Relaxed structures from a DFT study of these cases:
- an O vacancy with added F near the interface of amorphous HfO2 on amorphous In3GaZn2O8
- an O vacancy near the interface of amorphous HfO2 on amorphous In3GaZn2O8

They can include metastable forms and reference structures, such as a clean host or a free molecule. Learned potentials proposed many of the starting structures, and made any amorphous part.

A periodic cell (FGa10Hf40In30O159Zn20, charge +1), relaxed in HSE06:
260
Lattice="11 0 0 0 11 0 0 0 26.6804" pbc="T T T"
O 5.22 3.332 0.025
O 4.338 5.809 0.307
In 1.77 9.224 0.257
O 4.129 0.167 0.565
Ga 0.849 4.138 0.733
O 3.552 8.327 0.68
O 10.506 5.489 0.949
In 9.741 1.921 1.063
O 0.374 7.87 1.145
Zn 4.843 1.824 1.152
O 6.823 9.961 1.223
O 7.065 5.37 1.38
Zn 6.856 7.431 1.452
O 8.799 7.511 1.685
In 9.823 9.397 1.771
O 1.954 5.123 1.926
O 0.841 10.308 1.862
O 0.589 2.71 1.985
Zn 5.768 4.101 2.017
In 4.791 9.654 1.978
In 3.685 6.585 2.078
O 9.198 0.319 2.396
Zn 7.194 0.42 2.419
O 6.381 2.253 2.44
In 8.862 5.325 2.366
Ga 0.726 6.481 2.383
In 1.796 1.048 2.484
O 3.505 2.212 2.63
O 9.12 3.232 2.771
O 5.36 7.711 2.753
O 2.12 7.373 3.229
O 3.115 10.444 3.172
Zn 3.049 3.957 3.329
O 4.671 5.071 3.32
O 5.751 10.743 3.642
O 10.51 5.958 3.657
In 1.57 9.216 3.8
Zn 7.62 2.543 3.932
O 10.336 9.143 3.899
Zn 4.277 0.925 3.991
In 10.963 3.54 4.041
O 0.623 1.335 4.313
O 7.922 5.673 4.262
In 9.896 0.146 4.539
In 5.763 6.578 4.613
In 9.216 7.432 4.648
O 1.835 4.079 4.779
O 7.263 8.139 4.819
O 7.982 0.737 4.889
In 6.595 9.935 5.385
O 3.425 1.351 5.607
O 7.029 3.137 5.682
O 9.77 3.711 5.672
O 3.816 6.925 5.667
O 1.83 9.261 5.835
Ga 8.059 4.695 5.881
In 1.496 1.118 6.319
In 2.587 5.305 6.278
O 6.297 5.556 6.34
O 4.725 9.72 6.404
O 10.632 0.039 6.52
O 9.858 7.926 6.54
Ga 3.358 8.458 6.582
In 7.608 1.466 6.926
Zn 5.482 3.61 6.904
Ga 4.227 0.409 7.006
Zn 0.272 9.157 7.007
O 7.475 10.399 7.203
O 5.559 1.583 7.41
O 3.821 4.289 7.525
O 8.78 5.316 7.484
O 0.984 5.53 7.506
In 10.551 3.984 7.697
O 0.819 2.259 7.945
Ga 9.118 7.053 7.944
O 2.688 0.274 7.965
O 9.059 2.318 8.062
Zn 6.332 6.072 8.171
O 2.829 8.086 8.305
In 10.252 0.577 8.582
O 7.506 7.58 8.724
O 6.319 4.093 8.807
O 0.437 9.767 8.871
Zn 1.447 6.722 9.013
In 7.016 9.683 9.089
O 10.378 7.03 9.291
Zn 5.431 1.352 9.448
Zn 2.098 1.931 9.394
In 4.295 4.467 9.578
In 2.565 9.772 9.563
O 5.021 10.416 9.561
O 7.294 1.274 9.736
O 9.012 10.053 9.745
In 8.005 3.372 9.755
O 10.018 4.239 9.801
O 5.256 6.418 9.834
O 3.967 2.455 9.893
O 2.642 5.659 10.262
Ga 10.466 8.804 10.273
O 10.409 1.205 10.525
O 1.293 8.046 10.717
O 2.296 0.445 10.765
Ga 9.778 5.909 10.784
In 6.986 7.062 10.985
In 3.765 7.184 11.133
O 1.634 2.966 11.196
O 7.988 5.273 11.16
O 6.626 9.075 11.156
In 8.509 0.597 11.268
O 9.139 7.665 11.331
O 3.559 9.15 11.524
Ga 5.148 10.134 11.53
In 10.596 3.034 11.592
O 8.503 2.717 11.774
Zn 0.734 0.382 11.858
In 3.549 1.919 11.933
O 4.037 4.072 12.1
In 2.02 4.786 12.115
O 10.774 9.689 12.093
O 5.413 0.887 12.216
O 10.86 5.24 12.167
O 5.394 6.753 12.545
In 1.296 8.32 12.792
Zn 8.027 4.221 12.903
O 8.043 10.702 13.03
In 9.099 8.799 13.092
O 10.81 1.517 13.16
O 2.589 6.603 13.166
Ga 4.964 5.101 13.268
O 2.61 1.011 13.571
O 5.187 9.859 13.66
O 6.377 4.095 13.799
O 10.678 7.495 13.864
O 1.22 3.937 13.95
Zn 5.858 8.056 13.978
O 7.715 7.75 14.111
Hf 6.352 0.411 14.207
Zn 3.363 10.367 14.326
O 9.182 4.604 14.411
Hf 10.958 5.585 14.368
Zn 9.781 0.736 14.7
Hf 1.181 2.037 14.68
O 2.217 8.771 14.655
O 4.308 5.303 15.003
O 5.205 1.925 15.092
Hf 3.131 7.002 15.34
O 8.071 0.446 15.394
O 0.485 10.958 15.395
Zn 8.281 6.727 15.58
O 10.433 2.447 15.656
O 4.887 7.983 15.675
Hf 5.811 3.898 15.767
O 1.479 5.924 15.807
O 2.458 2.373 16.224
O 10.001 5.957 16.248
O 5.856 10.755 16.172
O 3.114 10.71 16.288
O 7.474 2.809 16.383
Hf 9.243 3.868 16.418
O 6.944 5.449 16.385
Hf 1.363 9.739 16.666
Hf 4.333 1.203 16.83
O 7.642 7.942 17.079
Hf 5.814 8.938 17.202
Hf 7.786 0.921 17.312
O 4.644 3.4 17.339
O 2.483 7.829 17.267
O 10.793 8.295 17.391
O 0.147 4.124 17.579
Hf 0.644 6.422 17.626
O 9.471 10.678 17.684
Hf 2.024 3.321 17.898
O 9.256 2.084 18.218
O 8.638 4.66 18.205
O 5.931 1.266 18.295
Hf 7.07 6.015 18.349
O 5.305 7.38 18.422
Hf 9.042 8.803 18.363
O 4.503 9.898 18.531
O 7.226 10.033 18.533
O 1.29 10.675 18.474
O 3.355 1.883 18.669
O 2.19 5.19 18.703
O 0.892 2.149 19.12
Hf 10.491 0.571 19.216
O 5.998 4.777 19.342
Hf 5.225 2.973 19.412
Hf 10.063 3.685 19.395
Hf 3.626 8.153 19.372
O 10.695 5.901 19.488
O 8.343 7.172 19.494
O 1.519 7.737 19.764
Hf 5.928 10.719 20.041
Hf 2.499 0.667 20.078
O 10.004 9.468 20.052
O 6.817 2.362 20.464
Hf 1.545 5.795 20.616
O 4.506 1.034 20.713
O 9.811 1.949 20.673
O 8.724 4.492 20.71
O 3.643 6.577 20.662
O 2.737 9.715 20.756
O 5.116 9.038 20.889
O 0.641 0.192 20.988
O 0.47 4.025 21.01
O 4.303 3.659 21.136
Hf 9.332 6.334 21.11
Hf 0.739 9.081 21.214
O 7.355 10.654 21.413
O 2.287 1.923 21.716
Hf 7.486 3.452 21.904
O 0.129 6.981 21.891
Hf 0.288 2.174 22.035
O 8.108 7.628 22.067
Hf 4.398 5.453 22.202
O 6.427 5.167 22.327
O 2.274 5.595 22.512
Hf 4.122 2.135 22.629
Hf 3.972 9.09 22.574
Hf 8.332 9.539 22.627
O 2.026 8.518 22.838
O 10.335 9.434 22.875
O 4.211 0.025 23.092
O 8.854 5.38 23.053
O 6.196 2.286 23.215
O 8.87 2.611 23.218
O 4.929 7.297 23.208
O 4.072 4.007 23.635
O 0.384 0.824 23.651
Hf 7.223 6.582 23.7
O 0.395 3.319 23.789
Hf 1.349 6.823 23.802
O 7.276 8.658 24.138
O 8.612 10.884 24.321
Hf 9.685 4.227 24.512
Hf 7.523 1.683 24.568
O 3.174 1.854 24.583
O 3.958 9.113 24.745
Hf 10.695 10.277 24.76
O 5.757 5.701 24.942
O 10.94 5.865 24.921
O 2.849 6.262 25
Hf 3.958 0.069 25.186
O 6.083 0.253 25.22
Hf 1.092 1.968 25.2
O 0.51 8.359 25.246
O 7.996 3.449 25.431
O 8.416 6.259 25.442
Hf 4.554 7.338 25.548
O 1.87 10.768 25.535
Hf 3.861 4.337 25.604
Hf 7.303 9.757 25.92
O 10.714 0.751 26.234
O 10.576 3.252 26.233
Zn 6.895 4.801 26.238
O 2.159 3.503 26.276
Hf 10.043 7.11 26.313
O 9.319 9.209 26.292
O 6.233 8.083 26.384
F 8.02 1.111 26.639

A periodic cell (FGa10Hf40In30O159Zn20, charge +1), relaxed in HSE06:
260
Lattice="11 0 0 0 11 0 0 0 26.6804" pbc="T T T"
O 4.354 5.774 0.309
In 1.714 9.236 0.271
O 4.933 0.058 0.562
Ga 0.869 4.117 0.749
O 3.482 8.288 0.696
O 10.531 5.425 0.931
Zn 5.094 1.9 1.131
In 9.8 1.876 1.07
O 0.362 7.825 1.13
O 7.055 5.265 1.416
Zn 6.871 7.318 1.407
O 7.424 9.784 1.389
O 8.816 7.374 1.546
In 9.606 9.405 1.773
In 1.975 0.946 1.898
O 0.69 2.614 1.922
O 0.704 10.255 1.887
O 1.956 5.101 1.966
In 4.844 9.528 1.961
In 3.665 6.534 2.085
In 8.914 5.296 2.361
Ga 0.735 6.492 2.405
Zn 7.227 0.383 2.476
O 9.239 0.431 2.458
O 3.601 2.17 2.465
O 6.521 2.286 2.488
Zn 5.964 4.125 2.481
O 5.386 7.635 2.732
O 9.236 3.233 2.78
O 3.111 10.418 2.93
O 2.125 7.407 3.231
Zn 3.042 3.836 3.282
O 4.623 5.056 3.433
O 5.742 10.683 3.587
O 10.492 6.018 3.66
In 1.507 9.283 3.693
Zn 4.189 0.837 3.888
O 10.225 9.124 3.864
Zn 7.814 2.493 3.986
In 0.035 3.377 4.051
O 7.887 5.631 4.232
O 0.635 1.306 4.336
In 9.93 0.129 4.541
In 5.743 6.593 4.666
In 9.214 7.41 4.678
O 1.868 4.039 4.756
O 7.986 0.684 4.907
O 7.253 8.108 4.852
In 6.601 9.927 5.369
O 3.442 1.319 5.534
O 9.783 3.69 5.642
O 7.058 3.111 5.678
O 3.808 6.928 5.661
O 1.812 9.317 5.738
Ga 8.073 4.678 5.865
In 2.596 5.283 6.247
In 1.502 1.091 6.28
O 4.712 9.717 6.344
O 6.308 5.532 6.352
O 10.616 0.013 6.54
Ga 3.317 8.483 6.515
O 9.876 7.924 6.553
Ga 4.235 0.413 6.947
In 7.607 1.44 6.947
Zn 5.498 3.603 6.894
Zn 0.296 9.158 6.995
O 7.438 10.378 7.209
O 5.554 1.581 7.401
O 3.832 4.282 7.508
O 8.804 5.311 7.458
O 0.998 5.507 7.485
In 10.559 3.965 7.676
O 2.707 0.27 7.927
O 0.829 2.24 7.924
Ga 9.133 7.043 7.948
O 9.062 2.311 8.063
Zn 6.345 6.06 8.178
O 2.778 8.108 8.235
In 10.273 0.571 8.578
O 7.52 7.561 8.732
O 6.324 4.087 8.809
O 0.453 9.762 8.871
Zn 1.454 6.713 8.986
In 7.021 9.664 9.096
O 10.395 7.017 9.291
Zn 5.42 1.33 9.43
Zn 2.109 1.927 9.37
In 2.586 9.771 9.54
In 4.296 4.465 9.561
O 5.014 10.396 9.566
O 7.287 1.259 9.724
O 9.019 10.042 9.741
In 8.009 3.36 9.751
O 10.02 4.232 9.791
O 5.254 6.42 9.833
O 3.971 2.453 9.884
O 2.645 5.655 10.249
Ga 10.482 8.797 10.266
O 10.409 1.198 10.523
O 2.302 0.441 10.746
O 1.311 8.036 10.712
Ga 9.784 5.9 10.779
In 6.989 7.052 10.989
In 3.762 7.176 11.141
O 1.636 2.96 11.187
O 7.993 5.266 11.161
O 6.63 9.068 11.162
In 8.508 0.585 11.257
O 9.147 7.658 11.325
O 3.561 9.145 11.529
Ga 5.15 10.127 11.533
In 10.598 3.027 11.582
Zn 0.742 0.379 11.847
O 8.503 2.706 11.769
In 3.549 1.915 11.921
O 4.036 4.068 12.098
In 2.02 4.78 12.104
O 10.784 9.684 12.086
O 5.413 0.882 12.215
O 10.862 5.23 12.165
O 5.394 6.749 12.546
In 1.304 8.319 12.786
Zn 8.032 4.211 12.901
O 8.047 10.699 13.027
In 9.104 8.796 13.082
O 10.817 1.514 13.156
O 2.588 6.596 13.165
Ga 4.963 5.095 13.267
O 2.613 1.009 13.565
O 5.192 9.859 13.667
O 6.381 4.096 13.8
O 1.226 3.936 13.948
O 10.684 7.49 13.857
Zn 5.861 8.053 13.977
O 7.719 7.748 14.103
Hf 6.354 0.416 14.202
Zn 3.365 10.368 14.326
O 9.183 4.603 14.412
Hf 10.961 5.581 14.364
Zn 9.784 0.739 14.698
Hf 1.185 2.036 14.675
O 2.221 8.771 14.653
O 4.31 5.305 15.003
O 5.207 1.931 15.095
Hf 3.129 7.001 15.339
O 8.069 0.466 15.387
O 0.488 10.96 15.395
Zn 8.283 6.725 15.571
O 10.439 2.451 15.658
O 4.886 7.982 15.675
Hf 5.813 3.906 15.768
O 1.48 5.918 15.81
O 2.462 2.377 16.222
O 10.003 5.959 16.246
O 5.861 10.767 16.18
O 3.119 10.714 16.29
O 7.474 2.82 16.392
Hf 9.248 3.872 16.423
O 6.945 5.457 16.388
Hf 1.367 9.743 16.667
Hf 4.333 1.215 16.831
O 7.637 7.947 17.069
Hf 5.809 8.941 17.198
Hf 7.776 0.93 17.309
O 4.647 3.412 17.342
O 2.48 7.83 17.266
O 10.794 8.3 17.382
O 0.143 4.128 17.585
Hf 0.643 6.425 17.624
O 9.464 10.696 17.668
Hf 2.022 3.327 17.894
O 9.248 2.093 18.232
O 8.642 4.671 18.209
O 5.926 1.277 18.308
Hf 7.079 6.027 18.348
Hf 9.04 8.82 18.34
O 5.308 7.396 18.433
O 4.496 9.901 18.535
O 7.218 10.038 18.53
O 1.284 10.683 18.477
O 3.356 1.897 18.671
O 2.182 5.193 18.706
O 0.893 2.154 19.117
Hf 10.481 0.581 19.216
O 5.999 4.803 19.346
Hf 5.225 2.999 19.421
Hf 10.066 3.692 19.408
Hf 3.626 8.158 19.387
O 10.698 5.897 19.5
O 8.351 7.197 19.494
O 1.517 7.744 19.766
O 10.012 9.496 20.007
Hf 5.896 10.717 20.027
Hf 2.486 0.686 20.073
O 6.817 2.409 20.475
Hf 1.539 5.797 20.62
O 3.633 6.565 20.648
O 4.499 1.043 20.721
O 9.822 1.962 20.689
O 8.725 4.518 20.709
O 2.72 9.737 20.755
O 5.076 9.045 20.915
O 0.628 0.208 20.999
O 0.482 4.009 21.034
O 4.296 3.691 21.138
Hf 9.32 6.356 21.115
Hf 0.715 9.094 21.188
O 7.316 10.651 21.404
O 2.288 1.934 21.715
Hf 7.487 3.495 21.916
O 0.115 7 21.885
Hf 0.302 2.167 22.06
O 8.05 7.604 22.091
Hf 4.391 5.492 22.209
O 6.415 5.204 22.369
O 2.263 5.641 22.527
Hf 4.123 2.151 22.631
Hf 3.913 9.161 22.596
Hf 8.219 9.512 22.643
O 1.971 8.581 22.832
O 10.226 9.42 22.808
O 4.254 0.054 23.14
O 8.872 5.362 23.063
O 6.196 2.35 23.209
O 8.881 2.618 23.22
O 4.784 7.373 23.27
O 4.047 4.045 23.622
O 0.584 0.693 23.727
O 0.393 3.258 23.82
Hf 7.272 6.552 23.775
Hf 1.35 6.875 23.801
O 7.27 8.617 24.241
O 8.588 10.901 24.27
Hf 7.52 1.728 24.548
Hf 9.707 4.232 24.545
O 3.188 1.837 24.551
Hf 10.514 10.261 24.687
O 10.939 5.919 24.905
O 3.785 9.226 24.85
O 5.765 5.789 24.983
O 2.808 6.311 25.038
O 6.166 0.238 25.053
O 0.589 8.521 25.245
Hf 4.118 0.148 25.278
Hf 1.151 1.925 25.254
O 8.025 3.46 25.451
O 8.428 6.204 25.473
Hf 3.867 4.333 25.588
Hf 4.482 7.385 25.556
Hf 7.282 9.793 26.011
O 10.781 0.621 26.194
O 10.593 3.167 26.238
O 9.292 9.145 26.191
O 2.17 3.527 26.265
Zn 6.761 4.662 26.293
O 5.274 3.169 26.385
Hf 10.03 7.11 26.353
O 2.329 0.299 26.464
O 6.066 8.262 26.54
F 8.035 1.056 26.61

A periodic cell (Ga10Hf40In30O160Zn20), relaxed in r2SCAN:
260
Lattice="11 0 0 0 11 0 0 0 26.6804" pbc="T T T"
O 7.899 1.008 0.041
In 1.778 9.193 0.243
O 4.344 5.704 0.321
O 4.196 0.183 0.567
Ga 0.844 4.101 0.74
O 3.565 8.286 0.692
O 10.503 5.461 0.945
In 9.608 1.895 0.955
Zn 4.834 1.926 1.085
O 0.387 7.842 1.157
O 6.879 9.787 1.291
O 7 5.371 1.408
Zn 6.864 7.491 1.456
O 8.805 7.479 1.728
In 9.804 9.395 1.776
O 0.849 10.277 1.859
O 0.517 2.689 1.974
O 1.944 5.09 1.95
In 4.801 9.657 1.992
Zn 7.196 0.52 2.078
In 3.685 6.547 2.076
Zn 5.875 4.156 2.345
In 8.844 5.314 2.342
O 9.196 0.311 2.44
In 1.778 1.049 2.43
Ga 0.724 6.462 2.399
O 6.309 2.301 2.472
O 3.485 2.248 2.556
O 9.053 3.217 2.764
O 5.346 7.695 2.776
O 3.131 10.468 3.175
Zn 2.999 3.935 3.349
O 2.124 7.337 3.267
O 4.613 5.075 3.444
O 5.804 10.831 3.555
O 10.507 5.91 3.67
In 1.586 9.215 3.787
Zn 4.321 0.989 3.914
Zn 7.625 2.446 3.943
O 10.355 9.119 3.904
In 10.917 3.52 4.003
O 0.632 1.331 4.292
O 7.886 5.674 4.252
In 9.897 0.135 4.523
In 9.213 7.424 4.629
In 5.751 6.633 4.652
O 1.798 4.017 4.818
O 7.269 8.164 4.843
O 7.997 0.757 4.953
In 6.613 10.005 5.314
O 3.455 1.416 5.536
O 6.996 3.137 5.672
O 9.743 3.694 5.67
O 3.819 6.947 5.69
O 1.834 9.273 5.839
Ga 8.043 4.69 5.866
In 1.506 1.198 6.272
In 2.58 5.316 6.253
O 6.285 5.56 6.358
O 4.729 9.749 6.353
O 10.644 0.064 6.516
O 9.856 7.956 6.533
Ga 3.364 8.488 6.585
Ga 4.224 0.446 6.927
Zn 5.457 3.623 6.872
In 7.6 1.479 6.966
Zn 0.274 9.18 6.995
O 7.452 10.397 7.199
O 5.54 1.604 7.421
O 3.794 4.269 7.518
O 8.77 5.336 7.473
O 0.974 5.577 7.49
In 10.544 4.016 7.685
O 2.695 0.323 7.916
O 0.821 2.295 7.942
Ga 9.109 7.081 7.932
O 9.057 2.353 8.092
Zn 6.335 6.087 8.176
O 2.869 8.098 8.323
In 10.277 0.595 8.569
O 7.504 7.592 8.742
O 6.31 4.1 8.797
O 0.47 9.778 8.865
Zn 1.443 6.751 8.997
In 6.998 9.707 9.085
O 10.376 7.051 9.28
Zn 5.397 1.339 9.435
Zn 2.096 1.969 9.379
In 2.611 9.822 9.533
In 4.295 4.478 9.573
O 4.948 10.406 9.589
O 7.266 1.224 9.704
O 9.027 10.05 9.73
In 7.993 3.385 9.759
O 10.028 4.263 9.807
O 5.258 6.441 9.829
O 3.96 2.461 9.891
O 2.628 5.664 10.24
Ga 10.482 8.816 10.262
O 10.412 1.22 10.523
O 2.291 0.476 10.749
O 1.303 8.029 10.711
Ga 9.783 5.93 10.781
In 6.993 7.088 11.001
In 3.743 7.219 11.093
O 1.632 2.982 11.197
O 7.985 5.279 11.164
O 6.624 9.115 11.16
In 8.507 0.584 11.254
O 9.145 7.681 11.339
In 10.585 3.051 11.601
O 3.52 9.175 11.595
Ga 5.13 10.147 11.565
O 8.474 2.711 11.77
Zn 0.744 0.401 11.856
In 3.547 1.938 11.94
O 4.043 4.093 12.087
In 2.015 4.81 12.113
O 10.788 9.709 12.081
O 5.42 0.907 12.227
O 10.853 5.263 12.18
O 5.378 6.784 12.536
In 1.332 8.363 12.79
Zn 8.038 4.237 12.901
O 8.055 10.711 13.042
In 9.12 8.812 13.113
O 10.798 1.522 13.157
O 2.576 6.608 13.189
Ga 4.972 5.123 13.26
O 2.594 1.006 13.571
O 5.194 9.866 13.665
O 6.383 4.109 13.789
O 10.7 7.525 13.883
O 1.211 3.94 13.958
Zn 5.859 8.06 13.985
O 7.711 7.709 14.071
Hf 6.354 0.426 14.22
Zn 3.37 10.379 14.334
O 9.192 4.605 14.407
Hf 10.966 5.608 14.381
Zn 9.769 0.723 14.679
Hf 1.169 2.044 14.693
O 2.233 8.781 14.677
O 4.307 5.305 14.999
O 5.192 1.934 15.084
Hf 3.135 7.002 15.347
O 8.076 0.424 15.405
O 0.472 10.949 15.376
Zn 8.281 6.725 15.57
O 10.416 2.428 15.664
O 4.895 7.987 15.673
Hf 5.811 3.9 15.763
O 1.482 5.929 15.828
O 2.453 2.387 16.225
O 5.844 10.759 16.165
O 9.994 5.964 16.257
O 3.103 10.728 16.286
O 7.478 2.804 16.366
Hf 9.244 3.873 16.422
O 6.947 5.452 16.376
Hf 1.354 9.742 16.662
Hf 4.337 1.204 16.841
O 7.65 7.951 17.052
Hf 5.82 8.943 17.204
Hf 7.799 0.919 17.323
O 4.653 3.407 17.339
O 2.509 7.837 17.286
O 10.802 8.295 17.381
O 0.141 4.117 17.581
Hf 0.648 6.425 17.656
O 9.491 10.677 17.675
Hf 2.022 3.319 17.914
O 9.244 2.079 18.24
O 8.621 4.647 18.211
O 5.947 1.271 18.295
Hf 7.066 6.02 18.347
O 5.308 7.382 18.413
Hf 9.047 8.8 18.355
O 4.501 9.908 18.52
O 7.237 10.032 18.525
O 1.295 10.67 18.467
O 3.361 1.874 18.668
O 2.195 5.191 18.706
O 0.889 2.139 19.123
Hf 10.493 0.56 19.231
O 5.985 4.799 19.349
Hf 3.602 8.153 19.343
Hf 5.244 2.978 19.423
Hf 10.049 3.68 19.416
O 10.676 5.884 19.488
O 8.338 7.172 19.486
O 1.49 7.721 19.734
O 10.005 9.465 20.04
Hf 2.516 0.652 20.084
Hf 5.943 10.711 20.054
O 6.825 2.374 20.491
Hf 1.539 5.786 20.627
O 3.642 6.596 20.65
O 4.524 1.026 20.714
O 9.813 1.937 20.699
O 8.717 4.474 20.736
O 2.742 9.689 20.731
O 5.135 9.041 20.889
O 0.652 0.173 20.99
O 0.485 4.016 21.007
O 4.289 3.654 21.112
Hf 9.311 6.327 21.131
Hf 0.736 9.068 21.214
O 7.383 10.664 21.4
O 2.301 1.912 21.707
O 0.12 6.967 21.886
Hf 0.311 2.16 22.049
Hf 7.5 3.414 21.981
O 8.091 7.628 22.069
Hf 4.423 5.453 22.172
O 6.439 5.141 22.345
O 2.287 5.602 22.506
Hf 4.153 2.124 22.634
Hf 3.978 9.065 22.576
Hf 8.333 9.545 22.644
O 2.025 8.511 22.825
O 10.337 9.416 22.861
O 4.188 0.002 23.075
O 8.862 5.382 23.073
O 4.945 7.282 23.208
O 6.192 2.28 23.269
O 8.879 2.6 23.301
O 0.414 0.797 23.641
O 4.048 4.017 23.588
Hf 7.234 6.583 23.748
O 0.433 3.31 23.782
Hf 1.362 6.815 23.813
O 7.314 8.66 24.164
O 8.636 10.891 24.325
Hf 9.696 4.209 24.526
O 3.191 1.853 24.566
Hf 7.509 1.672 24.739
O 3.944 9.08 24.752
Hf 10.69 10.269 24.759
O 5.765 5.677 24.95
O 10.958 5.851 24.922
O 2.843 6.247 25.011
O 6.06 0.165 25.149
Hf 3.974 0.049 25.183
Hf 1.111 1.945 25.201
O 0.53 8.351 25.237
O 8.044 3.49 25.512
O 8.425 6.292 25.461
O 1.902 10.767 25.548
Hf 3.863 4.269 25.562
Hf 4.561 7.304 25.565
Hf 7.336 9.79 25.954
O 10.744 0.723 26.223
O 10.612 3.231 26.205
O 2.19 3.444 26.323
Zn 6.773 4.689 26.304
Hf 10.057 7.093 26.309
O 9.349 9.185 26.302
O 5.298 3.158 26.389
O 6.233 8.067 26.361
